Relaxed point defects in HfSn3O8 (P2)

Each is one defect in a periodic cell, named by the atoms that it adds and removes. Nearby atoms may have rearranged, and its site needn't be the most stable one. Unless it was free, the lattice is the bulk crystal's, which may come from another functional.

One interstitial H atom (HHf8O64Sn24, charge +1), loosely relaxed in r2SCAN+rVV10:
97
Lattice="9.5822 -5.7095 0.0834 -9.5822 -5.7095 -0.0834 -0.0554 -5.7095 -10.4253" pbc="T T T"
Hf -0.052 -16.089 -10.424
Hf -0.047 -10.405 -10.415
O -3.731 -12.005 -9.572
O -3.507 -9.165 -9.555
O 1.282 -14.873 -9.507
O 1.06 -12.017 -9.519
O 5.857 -12.002 -9.506
O 6.063 -9.166 -9.467
O 1.275 -9.147 -9.536
O 1.045 -6.293 -9.533
O -5.911 -10.801 -8.767
O -1.32 -13.682 -8.741
O 3.472 -13.658 -8.682
O -1.09 -10.803 -8.68
O 3.663 -10.799 -8.68
O -1.322 -7.963 -8.731
O 3.483 -7.929 -8.728
O 8.438 -10.811 -8.637
Sn -4.815 -12.37 -7.864
Sn -7.218 -9.528 -7.882
Sn -0.023 -12.41 -7.827
Sn 4.783 -12.374 -7.822
Sn -2.433 -9.521 -7.841
Sn 7.14 -9.522 -7.754
Sn 2.374 -9.443 -7.849
Sn -0.039 -6.667 -7.828
O -3.715 -10.821 -6.951
O 1.23 -13.708 -6.874
O 1.231 -10.878 -6.882
O 5.814 -10.825 -6.861
O -3.584 -7.968 -6.933
O 1.226 -7.978 -6.898
O 1.065 -5.116 -6.913
O 6.021 -7.981 -6.837
H 2.597 -11.502 -6.491
O -1.083 -12.013 -6.118
O 3.456 -11.967 -6.13
O -6.147 -9.174 -6.149
O -1.345 -9.18 -6.128
O 3.436 -9.18 -6.1
O -1.139 -6.315 -6.119
O 3.672 -6.314 -6.071
O 8.22 -9.181 -6.035
Hf -4.81 -10.411 -5.246
Hf -0.017 -10.394 -5.212
Sn -7.276 -7.703 -5.202
Sn -2.429 -7.588 -5.238
Sn 2.371 -7.584 -5.191
Sn 7.188 -7.566 -5.154
Hf -0.049 -4.724 -5.216
Hf 4.799 -10.311 -5.137
O -3.486 -9.177 -4.352
O -3.809 -6.333 -4.442
O 1.075 -12.037 -4.319
O 1.313 -9.183 -4.304
O 1.055 -6.333 -4.318
O 5.877 -6.311 -4.276
O 1.276 -3.534 -4.251
O 6.117 -9.151 -4.241
O -6.079 -8.001 -3.562
O -1.093 -10.808 -3.521
O 3.681 -10.816 -3.484
O -1.3 -7.966 -3.535
O 3.53 -7.996 -3.506
O -1.135 -5.131 -3.508
O 3.679 -5.13 -3.464
O 8.307 -7.966 -3.445
Sn -4.803 -6.673 -2.665
Sn -0.007 -12.377 -2.599
Sn -2.405 -9.521 -2.636
Sn 2.39 -9.523 -2.581
Sn -0.017 -6.686 -2.598
Sn 4.791 -6.688 -2.565
Sn -2.38 -3.804 -2.61
Sn 2.393 -3.851 -2.549
O -3.692 -5.109 -1.768
O 1.098 -10.819 -1.699
O -3.53 -7.969 -1.737
O 1.269 -7.978 -1.682
O 1.091 -5.132 -1.688
O 5.887 -5.109 -1.675
O 1.275 -2.263 -1.697
O 6.068 -7.976 -1.634
O -5.874 -6.292 -0.956
O -1.328 -9.168 -0.919
O 3.476 -9.165 -0.869
O -1.091 -6.309 -0.883
O 3.706 -6.306 -0.855
O -1.307 -3.461 -0.898
O 3.47 -3.454 -0.857
O 8.496 -6.298 -0.811
Hf -4.772 -4.682 -0.055
Sn -2.398 -7.585 -0.026
Sn 2.407 -7.581 0.019
Hf 4.806 -4.679 0.026
Sn -2.374 -1.869 -0.022
Sn 2.396 -1.838 -0.009

One interstitial H atom (HHf8O64Sn24, charge -1), relaxed in r2SCAN+rVV10:
97
Lattice="9.5822 -5.7095 0.0834 -9.5822 -5.7095 -0.0834 -0.0554 -5.7095 -10.4253" pbc="T T T"
Hf -0.063 -16.103 -10.424
Hf -0.023 -10.384 -10.418
Sn -2.468 -7.645 -10.394
O -3.73 -11.972 -9.612
O 1.234 -14.853 -9.509
O 1.073 -12.006 -9.54
O 5.845 -12.015 -9.478
O 6.064 -9.159 -9.493
O 1.298 -9.149 -9.521
O 1.046 -6.294 -9.539
O -3.479 -9.198 -9.396
O -1.32 -13.66 -8.755
O -5.9 -10.765 -8.843
O 3.477 -13.655 -8.723
O -1.097 -10.804 -8.709
O 3.653 -10.806 -8.664
O -1.28 -7.975 -8.715
O 3.485 -7.94 -8.708
O 8.433 -10.81 -8.638
Sn -4.824 -12.314 -7.906
Sn -7.206 -9.523 -7.922
Sn -0.02 -12.383 -7.837
Sn 4.757 -12.38 -7.77
Sn -2.384 -9.528 -7.772
Sn 2.372 -9.491 -7.798
Sn 7.132 -9.499 -7.779
Sn -0.027 -6.655 -7.816
O -3.736 -10.784 -6.974
O 1.235 -13.68 -6.907
O 1.08 -10.807 -6.918
O 5.851 -10.798 -6.873
O 1.248 -7.953 -6.895
O -3.525 -7.937 -6.914
O 6.02 -7.948 -6.898
O 1.049 -5.076 -6.932
O -6.145 -9.14 -6.21
O -1.103 -12.017 -6.123
O 3.666 -12.004 -6.063
O -1.32 -9.159 -6.081
O 3.45 -9.152 -6.076
O 8.209 -9.166 -6.053
O -1.11 -6.293 -6.101
O 3.604 -6.245 -6.145
Hf -4.824 -10.368 -5.261
Sn -7.213 -7.586 -5.291
Hf -0.002 -10.416 -5.206
Hf 4.767 -10.385 -5.164
Sn -2.41 -7.559 -5.218
Sn 7.149 -7.571 -5.178
Sn 2.398 -7.548 -5.193
Hf -0.031 -4.662 -5.217
O 5.781 -6.285 -4.525
O -3.474 -9.155 -4.35
O -3.728 -6.297 -4.371
O 1.073 -12.032 -4.308
O 1.31 -9.164 -4.319
O 1.072 -6.293 -4.328
O 1.326 -3.474 -4.308
O 6.083 -9.151 -4.233
O -6.056 -7.995 -3.603
O -1.128 -10.836 -3.516
O 3.676 -10.817 -3.468
O -1.274 -7.957 -3.526
O 3.513 -7.968 -3.483
O 8.33 -8.025 -3.481
O -1.113 -5.102 -3.511
O 3.704 -5.131 -3.468
Sn -4.806 -6.698 -2.657
Sn -0.033 -12.405 -2.594
Sn -2.395 -9.502 -2.63
Sn 2.365 -9.523 -2.599
Sn -0.005 -6.652 -2.611
Sn 4.895 -6.726 -2.584
Sn -2.424 -3.826 -2.599
Sn 2.416 -3.826 -2.591
H 6.585 -6.999 -2.536
O -3.627 -5.25 -1.78
O 1.046 -10.818 -1.722
O -3.502 -7.962 -1.745
O 1.258 -7.956 -1.708
O 1.11 -5.102 -1.705
O 1.295 -2.247 -1.7
O 5.843 -4.97 -1.645
O 5.796 -8.507 -1.22
O -5.86 -6.281 -0.955
O -1.309 -9.157 -0.913
O -1.063 -6.297 -0.885
O 3.743 -6.333 -0.882
O -1.272 -3.45 -0.921
O 3.468 -3.449 -0.868
O 3.339 -9.243 -0.845
O 8.448 -6.34 -0.798
Hf -4.682 -4.56 -0.146
Sn -2.399 -7.559 -0.041
Sn 2.405 -7.578 -0.01
Hf 4.792 -4.691 0.033
Sn 2.428 -1.835 0.007
